Relaxed point defects in ZnBeO2 (I-42d)

Each is one defect in a periodic cell, named by the atoms that it adds and removes. Nearby atoms may have rearranged, and its site needn't be the most stable one. Unless it was free, the lattice is the bulk crystal's, which may come from another functional.

Al in place of one Be atom (AlBe23O48Zn24, charge +1), loosely relaxed in r2SCAN:
96
Lattice="-6.3842 -6.3842 -3.9575 6.3842 -6.3842 -3.9575 4.2562 -4.2562 7.9149" pbc="T T T"
Zn 0.019 -10.578 -6.021
O 1.104 -13.635 -4.999
O -3.201 -9.304 -4.978
O 1.067 -9.319 -4.95
Al 0.003 -12.77 -3.959
Zn 2.187 -10.6 -3.983
Be -4.253 -8.512 -3.98
Be -0.001 -8.523 -3.959
Be 4.261 -8.509 -3.961
Zn 2.115 -6.404 -3.955
Zn -2.175 -10.587 -3.944
O -0.793 -9.595 -2.969
O 3.47 -9.56 -2.954
O -3.439 -7.455 -2.994
O 0.789 -7.463 -2.969
O 5.062 -7.436 -2.972
O -5.054 -5.332 -2.969
O -0.797 -5.333 -2.966
O 3.445 -5.322 -2.992
O 0.864 -11.668 -2.92
Zn 6.365 -8.58 -2.058
Be 4.264 -10.635 -1.978
Zn -2.119 -8.508 -1.983
Zn 2.119 -8.508 -1.974
Be -4.211 -6.393 -2.026
Be 0 -6.395 -1.979
Be 4.221 -6.38 -2.024
Zn -2.117 -4.259 -1.995
Zn 2.122 -4.259 -1.993
Zn 2.197 -12.782 -1.902
Be 0.004 -10.601 -1.933
O 3.188 -15.689 -0.996
O -1.055 -11.447 -0.993
O 3.204 -11.413 -0.973
O 1.061 -9.822 -0.967
O 5.325 -9.836 -0.982
O -1.066 -7.184 -0.987
O 3.205 -7.179 -0.996
O -3.195 -5.592 -0.997
O 1.072 -5.597 -0.999
O 5.288 -5.52 -1.042
O -1.066 -2.929 -0.989
Zn 4.278 -12.75 -0.007
Be -2.122 -10.644 0.003
Be 2.119 -10.632 0.016
Be 6.39 -10.636 0.006
Zn 4.201 -8.557 -0.016
Zn -0.009 -8.498 0.024
Be -2.125 -6.384 -0.003
Be 2.131 -6.386 -0.005
Zn 0 -4.274 -0.027
O 2.918 -13.815 0.955
O 1.325 -11.701 0.985
O 5.594 -11.698 0.995
O -1.335 -9.577 0.99
O 2.917 -9.585 1.012
O 7.183 -9.567 0.997
O 5.522 -7.482 1.04
O -2.926 -7.447 0.99
O 1.338 -7.444 0.994
O -1.333 -5.316 0.989
O 2.932 -5.322 0.981
O 1.343 -3.209 0.964
Be 2.126 -12.762 1.963
Be 6.39 -12.765 1.978
Zn -0.001 -10.64 1.977
Zn 4.258 -10.646 1.991
Zn 8.514 -10.648 1.991
Be 6.381 -8.551 2.021
Be -2.12 -8.514 1.982
Be 2.119 -8.513 1.991
Zn 0.004 -6.38 1.978
Be 2.128 -4.261 1.972
Zn 4.183 -6.368 2.053
O 3.197 -11.987 2.961
O 7.45 -11.975 2.971
O 1.056 -9.313 2.968
O 5.318 -9.324 2.984
O -1.061 -7.712 2.969
O 3.173 -7.725 2.994
O 7.439 -7.707 2.959
O 1.066 -5.047 2.97
O 3.208 -3.47 2.951
Zn -2.126 -10.636 3.932
Zn 2.141 -10.638 3.935
Be 8.505 -8.515 3.946
Be 0.007 -8.515 3.952
Be 4.251 -8.522 3.968
Zn 2.112 -6.381 3.978
Zn 6.38 -6.388 3.978
Zn 2.178 -2.183 3.984
O 5.047 -7.452 4.945
O 3.455 -5.32 4.944
O 0.792 -7.453 4.953
Be 4.254 -6.386 5.934
O 5.318 -5.587 6.919

Al in place of one Be atom (AlBe23O48Zn24, charge -1), loosely relaxed in r2SCAN:
96
Lattice="-6.3842 -6.3842 -3.9575 6.3842 -6.3842 -3.9575 4.2562 -4.2562 7.9149" pbc="T T T"
Zn 0.027 -10.57 -6.01
O 1.115 -13.623 -5.008
O -3.194 -9.292 -4.975
O 1.068 -9.293 -4.952
Al 0.006 -12.76 -3.962
Zn 2.198 -10.587 -3.984
Be -4.249 -8.505 -3.982
Be 0 -8.51 -3.963
Be 4.261 -8.504 -3.969
Zn 2.12 -6.401 -3.962
Zn -2.167 -10.588 -3.935
O -0.78 -9.577 -2.962
O 3.487 -9.556 -2.957
O -3.444 -7.444 -3.002
O 0.78 -7.45 -2.972
O 5.046 -7.433 -2.982
O -5.04 -5.32 -2.97
O -0.786 -5.322 -2.968
O 3.452 -5.314 -2.997
O 0.856 -11.651 -2.911
Zn 6.369 -8.57 -2.053
Be 4.264 -10.634 -1.981
Zn -2.125 -8.495 -1.98
Zn 2.116 -8.507 -1.987
Be -4.203 -6.382 -2.034
Be 0 -6.385 -1.983
Be 4.219 -6.374 -2.034
Zn -2.119 -4.251 -1.993
Zn 2.125 -4.253 -1.987
Zn 2.197 -12.782 -1.921
Be 0.005 -10.587 -1.93
O 5.28 -5.516 -1.061
O 3.196 -15.679 -0.994
O -1.047 -11.427 -0.986
O 3.204 -11.403 -0.978
O 1.063 -9.821 -0.963
O 5.327 -9.848 -0.987
O -1.061 -7.166 -0.986
O 3.199 -7.16 -1.009
O -3.191 -5.598 -1.001
O 1.071 -5.598 -1.001
O -1.062 -2.912 -0.993
Zn 0.007 -12.772 0.013
Zn 4.283 -12.745 -0.006
Be -2.12 -10.639 0.001
Be 2.124 -10.627 0.014
Be 6.39 -10.636 0.002
Zn -0.005 -8.49 0.025
Zn 4.208 -8.546 -0.033
Be -2.122 -6.379 -0.006
Be 2.13 -6.381 -0.01
Zn 0.002 -4.265 -0.023
O 2.912 -13.813 0.954
O 1.341 -11.694 0.986
O 5.609 -11.691 0.991
O -1.34 -9.573 0.989
O 2.912 -9.576 1.007
O 7.172 -9.57 0.997
O 5.54 -7.486 1.035
O -2.902 -7.445 0.986
O 1.352 -7.435 0.99
O -1.341 -5.311 0.987
O 2.914 -5.319 0.98
O 1.357 -3.201 0.96
Be 2.129 -12.758 1.961
Be 6.39 -12.758 1.975
Zn 0.002 -10.634 1.977
Zn 4.259 -10.641 1.98
Zn 8.521 -10.642 1.985
Be 6.385 -8.551 2.017
Be -2.115 -8.511 1.981
Be 2.124 -8.506 1.985
Zn 0.008 -6.373 1.974
Zn 4.199 -6.359 2.04
Be 2.129 -4.255 1.968
O 3.197 -11.985 2.956
O 7.453 -11.978 2.965
O 1.063 -9.296 2.965
O 5.317 -9.31 2.981
O -1.056 -7.715 2.967
O 3.182 -7.725 2.986
O 7.444 -7.718 2.957
O 1.07 -5.033 2.965
O 3.209 -3.475 2.95
Zn -2.116 -10.636 3.943
Zn 2.146 -10.633 3.934
Be 0.009 -8.507 3.949
Be 8.509 -8.511 3.942
Be 4.253 -8.513 3.968
Zn 2.118 -6.373 3.971
Zn 2.176 -2.176 3.983
O 0.787 -7.445 4.947
O 5.043 -7.446 4.944
O 3.471 -5.315 4.941
Be 4.257 -6.38 5.929
O 5.321 -5.592 6.914

Al in place of one Be atom (AlBe23O48Zn24, charge +1), relaxed in HSE06:
96
Lattice="-6.3842 -6.3842 -3.9575 6.3842 -6.3842 -3.9575 4.2562 -4.2562 7.9149" pbc="T T T"
Zn 0.018 -10.571 -6.016
O 1.115 -13.637 -5.005
O -3.204 -9.3 -4.978
O 1.069 -9.31 -4.946
Al 0.004 -12.77 -3.961
Zn 2.193 -10.596 -3.984
Be -0.002 -8.522 -3.958
Be 4.264 -8.508 -3.96
Zn 2.115 -6.409 -3.958
Zn -2.176 -10.583 -3.942
O -0.789 -9.591 -2.966
O 3.478 -9.558 -2.953
O -3.444 -7.454 -2.997
O 0.784 -7.463 -2.968
O 5.059 -7.437 -2.968
O -5.052 -5.329 -2.966
O -0.794 -5.333 -2.966
O 3.446 -5.322 -2.995
O 0.869 -11.658 -2.914
Zn 6.373 -8.579 -2.058
Be 4.265 -10.636 -1.977
Zn -2.119 -8.502 -1.979
Zn 2.119 -8.508 -1.975
Be -4.208 -6.39 -2.03
Be -0.001 -6.394 -1.98
Be 4.218 -6.379 -2.028
Zn -2.117 -4.26 -1.992
Zn 2.118 -4.264 -1.993
Zn 2.195 -12.784 -1.905
Be 0.004 -10.597 -1.931
O 3.188 -15.685 -0.996
O -1.053 -11.44 -0.992
O 3.205 -11.408 -0.972
O 1.063 -9.823 -0.965
O 5.327 -9.84 -0.984
O -1.066 -7.177 -0.985
O 3.205 -7.173 -0.997
O -3.196 -5.597 -0.997
O 1.072 -5.605 -0.998
O 5.28 -5.516 -1.05
O -1.064 -2.925 -0.988
Zn 4.28 -12.747 -0.004
Be -2.121 -10.643 0.003
Be 2.119 -10.633 0.016
Be 6.391 -10.635 0.005
Zn 4.199 -8.559 -0.02
Zn -0.003 -8.494 0.023
Be -2.127 -6.385 -0.002
Be 2.131 -6.387 -0.004
Zn 0.001 -4.28 -0.026
Be 2.129 -2.127 -0.025
O 2.912 -13.815 0.953
O 1.328 -11.701 0.985
O 5.602 -11.698 0.995
O -1.339 -9.575 0.989
O 2.91 -9.585 1.014
O 7.178 -9.568 0.998
O 5.519 -7.492 1.043
O -2.923 -7.448 0.989
O 1.344 -7.441 0.996
O -1.339 -5.318 0.99
O 2.929 -5.324 0.983
O 1.349 -3.211 0.961
Be 2.123 -12.763 1.961
Be 6.391 -12.765 1.979
Zn -0.003 -10.639 1.976
Zn 4.256 -10.65 1.986
Zn 8.514 -10.649 1.988
Be 6.379 -8.556 2.023
Be -2.121 -8.513 1.983
Be 2.118 -8.513 1.993
Zn 0.005 -6.378 1.979
Be 2.129 -4.261 1.971
Zn 4.189 -6.371 2.056
O 3.21 -3.476 2.95
O 3.195 -11.994 2.959
O 7.452 -11.982 2.971
O 1.056 -9.309 2.971
O 5.314 -9.322 2.985
O -1.063 -7.714 2.971
O 3.172 -7.729 2.995
O 7.436 -7.714 2.957
O 1.066 -5.041 2.968
Zn -2.126 -10.636 3.936
Zn 2.144 -10.643 3.931
Be 8.504 -8.515 3.944
Be 0.003 -8.515 3.953
Be 4.249 -8.522 3.969
Zn 2.108 -6.381 3.976
Zn 6.381 -6.39 3.975
Zn 2.179 -2.188 3.982
O 5.041 -7.452 4.945
O 3.46 -5.32 4.943
O 0.785 -7.456 4.954
Be 4.253 -6.386 5.934
O 5.315 -5.589 6.92

Al in place of one Be atom (AlBe23O48Zn24, atomic moments summing to 0.5 μB), relaxed in HSE06:
96
Lattice="-6.3842 -6.3842 -3.9575 6.3842 -6.3842 -3.9575 4.2562 -4.2562 7.9149" pbc="T T T"
Zn 0.02 -10.574 -6.013
O 1.116 -13.63 -5.006
O -3.202 -9.298 -4.978
O 1.069 -9.304 -4.947
Al 0.002 -12.768 -3.962
Zn 2.19 -10.599 -3.986
Be -4.254 -8.511 -3.982
Be -0.002 -8.518 -3.959
Be 4.261 -8.51 -3.963
Zn 2.115 -6.408 -3.958
Zn -2.174 -10.585 -3.938
O -0.785 -9.587 -2.966
O 3.481 -9.56 -2.954
O -3.447 -7.454 -2.996
O 0.78 -7.461 -2.968
O 5.052 -7.439 -2.973
O -5.045 -5.328 -2.971
O -0.79 -5.332 -2.966
O 3.451 -5.322 -2.994
O 0.86 -11.656 -2.912
Zn 6.371 -8.577 -2.055
Be 4.263 -10.637 -1.978
Zn -2.12 -8.503 -1.978
Zn 2.118 -8.509 -1.978
Be -4.209 -6.388 -2.031
Be -0.002 -6.393 -1.98
Be 4.216 -6.383 -2.029
Zn -2.117 -4.26 -1.992
Zn 2.119 -4.264 -1.992
Zn 2.193 -12.784 -1.91
Be 0.001 -10.597 -1.931
O 5.276 -5.523 -1.053
O 3.19 -15.683 -0.995
O -1.054 -11.434 -0.987
O 3.202 -11.406 -0.973
O 1.062 -9.828 -0.965
O 5.326 -9.848 -0.984
O -1.064 -7.174 -0.984
O 3.201 -7.169 -0.998
O -3.193 -5.601 -0.999
O 1.07 -5.606 -0.999
O -1.064 -2.922 -0.988
Zn 4.278 -12.748 -0.004
Be -2.122 -10.642 0.005
Be 2.12 -10.632 0.016
Be 6.39 -10.638 0.005
Zn 4.199 -8.557 -0.023
Zn -0.005 -8.495 0.025
Be -2.125 -6.384 -0.002
Be 2.128 -6.386 -0.004
Zn 0.001 -4.278 -0.023
O 2.907 -13.817 0.956
O 1.333 -11.7 0.985
O 5.606 -11.699 0.995
O -1.342 -9.576 0.992
O 2.907 -9.584 1.013
O 7.173 -9.573 0.999
O 5.527 -7.495 1.043
O -2.913 -7.448 0.99
O 1.348 -7.442 0.996
O -1.342 -5.318 0.991
O 2.92 -5.323 0.983
O 1.354 -3.208 0.962
Be 2.124 -12.763 1.962
Be 6.391 -12.766 1.977
Zn -0.003 -10.64 1.977
Zn 4.257 -10.65 1.983
Zn 8.516 -10.649 1.988
Be 6.381 -8.556 2.022
Be -2.12 -8.513 1.983
Be 2.119 -8.512 1.992
Zn 0.005 -6.378 1.978
Be 2.128 -4.261 1.972
Zn 4.191 -6.368 2.051
O 3.195 -11.994 2.959
O 7.451 -11.985 2.969
O 1.058 -9.306 2.97
O 5.314 -9.319 2.985
O -1.061 -7.718 2.971
O 3.175 -7.733 2.994
O 7.436 -7.719 2.961
O 1.067 -5.039 2.969
O 3.208 -3.478 2.951
Zn -2.125 -10.637 3.939
Zn 2.144 -10.641 3.934
Be 8.505 -8.515 3.944
Be 0.005 -8.514 3.952
Be 4.25 -8.522 3.97
Zn 2.11 -6.38 3.976
Zn 6.381 -6.389 3.974
Zn 2.177 -2.185 3.986
O 5.038 -7.452 4.946
O 3.465 -5.321 4.943
O 0.784 -7.455 4.953
Be 4.254 -6.387 5.934
O 5.316 -5.594 6.919
